Relaxed crystal structures

LaAlN2 (P21/c), relaxed in r2SCAN+rVV10:
{"group": "P2_1/c", "cell": {"a": 5.737, "b": 7.446, "c": 5.844, "beta": 110.82}, "sites": [["La", "4e", 0.3345, 0.9157, 0.6846], ["Al", "4e", 0.1039, 0.1431, 0.0953], ["N", "4e", 0.2435, 0.9147, 0.0589], ["N", "4e", 0.1942, 0.1747, 0.4304]]}

AcAlN2 (P21/c), relaxed in r2SCAN+rVV10:
{"group": "P2_1/c", "cell": {"a": 5.87, "b": 7.577, "c": 5.951, "beta": 110.7}, "sites": [["Ac", "4e", 0.3343, 0.9215, 0.6829], ["Al", "4e", 0.1045, 0.1426, 0.084], ["N", "4e", 0.2364, 0.9129, 0.0634], ["N", "4e", 0.2019, 0.1897, 0.4112]]}

AcAlN2 (I-42d), relaxed in r2SCAN+rVV10:
{"group": "I-42d", "cell": {"a": 5.69, "c": 7.349}, "sites": [["Al", "4a", 0, 0, 0], ["Ac", "4b", 0, 0, 0.5], ["N", "8d", 0.1583, 0.25, 0.125]]}

BaAl2ThN4 (P21), relaxed in r2SCAN+rVV10:
{"group": "P2_1", "cell": {"a": 5.934, "b": 7.257, "c": 5.889, "beta": 109.16}, "sites": [["Ba", "2a", 0.3261, 0.92, 0.4338], ["Th", "2a", 0.6358, 0.0525, 0.0528], ["Al", "2a", 0.1145, 0.1485, 0.8448], ["Al", "2a", 0.8841, 0.8583, 0.6896], ["N", "2a", 0.2266, 0.8945, 0.846], ["N", "2a", 0.7907, 0.0958, 0.752], ["N", "2a", 0.2906, 0.2277, 0.1502], ["N", "2a", 0.7999, 0.8191, 0.3543]]}

AcAlN2 (P4/nmm), relaxed in r2SCAN+rVV10:
{"group": "P4/nmm", "origin": 2, "cell": {"a": 3.854, "c": 7.578}, "sites": [["Ac", "2c", 0.25, 0.25, 0.8194], ["Al", "2c", 0.25, 0.25, 0.4189], ["N", "2c", 0.25, 0.25, 0.1607], ["N", "2b", 0.75, 0.25, 0.5]]}

AcAlN2 (P3121), relaxed in r2SCAN+rVV10:
{"group": "P3_121", "cell": {"a": 5.733, "c": 6.554}, "sites": [["Al", "3a", 0.4277, 0, "1/3"], ["Ac", "3b", 0.345, 0, "5/6"], ["N", "6c", 0.4316, 0.2922, 0.2052]]}

LaAlN2 (P3121), relaxed in r2SCAN+rVV10:
{"group": "P3_121", "cell": {"a": 5.6, "c": 6.417}, "sites": [["Al", "3a", 0.4229, 0, "1/3"], ["La", "3b", 0.3469, 0, "5/6"], ["N", "6c", 0.4258, 0.3008, 0.2117]]}

AcAlN2 (Cmce), relaxed in r2SCAN+rVV10:
{"group": "Cmce", "cell": {"a": 5.777, "b": 11.296, "c": 7.39}, "sites": [["Al", "8f", 0, 0.059, 0.1438], ["Ac", "8f", 0, 0.1735, 0.5694], ["N", "8e", 0.25, 0.1337, 0.25], ["N", "8f", 0, 0.1078, 0.896]]}

AcAlN2 (P21/c), relaxed in r2SCAN+rVV10:
{"group": "P2_1/c", "cell": {"a": 7.593, "b": 5.542, "c": 5.96, "beta": 98.44}, "sites": [["Ac", "4e", 0.317, 0.5192, 0.1948], ["Al", "4e", 0.1014, 0.0592, 0.1816], ["N", "4e", 1.0488, 0.2092, 0.8912], ["N", "4e", 0.3448, -0.0169, 0.2555]]}

Ti3Al2N2 (R-3m), relaxed in r2SCAN+rVV10:
{"group": "R-3m", "cell": {"a": 2.975, "c": 34.545}, "sites": [["Ti", "3a", 0, 0, 0], ["Ti", "6c", 0, 0, 0.4019], ["N", "6c", 0, 0, 0.2969], ["Al", "6c", 0, 0, 0.1334]]}

Ti9Al5N5 (P3m1), relaxed in r2SCAN+rVV10:
{"group": "P3m1", "cell": {"a": 2.966, "c": 31.941}, "sites": [["Al", "1a", 0, 0, 0], ["Ti", "1c", "2/3", "1/3", 0.0693], ["N", "1b", "1/3", "2/3", 0.1061], ["Ti", "1a", 0, 0, 0.1428], ["Al", "1c", "2/3", "1/3", 0.2127], ["Ti", "1a", 0, 0, 0.2825], ["N", "1b", "1/3", "2/3", 0.3185], ["Ti", "1c", "2/3", "1/3", 0.3575], ["N", "1a", 0, 0, 0.3964], ["Ti", "1b", "1/3", "2/3", 0.4325], ["Al", "1c", "2/3", "1/3", 0.5021], ["Ti", "1b", "1/3", "2/3", 0.5722], ["N", "1a", 0, 0, 0.6088], ["Ti", "1c", "2/3", "1/3", 0.6453], ["Al", "1b", "1/3", "2/3", 0.7153], ["Ti", "1c", "2/3", "1/3", 0.7854], ["N", "1a", 0, 0, 0.822], ["Ti", "1b", "1/3", "2/3", 0.8586], ["Al", "1c", "2/3", "1/3", 0.9287]]}
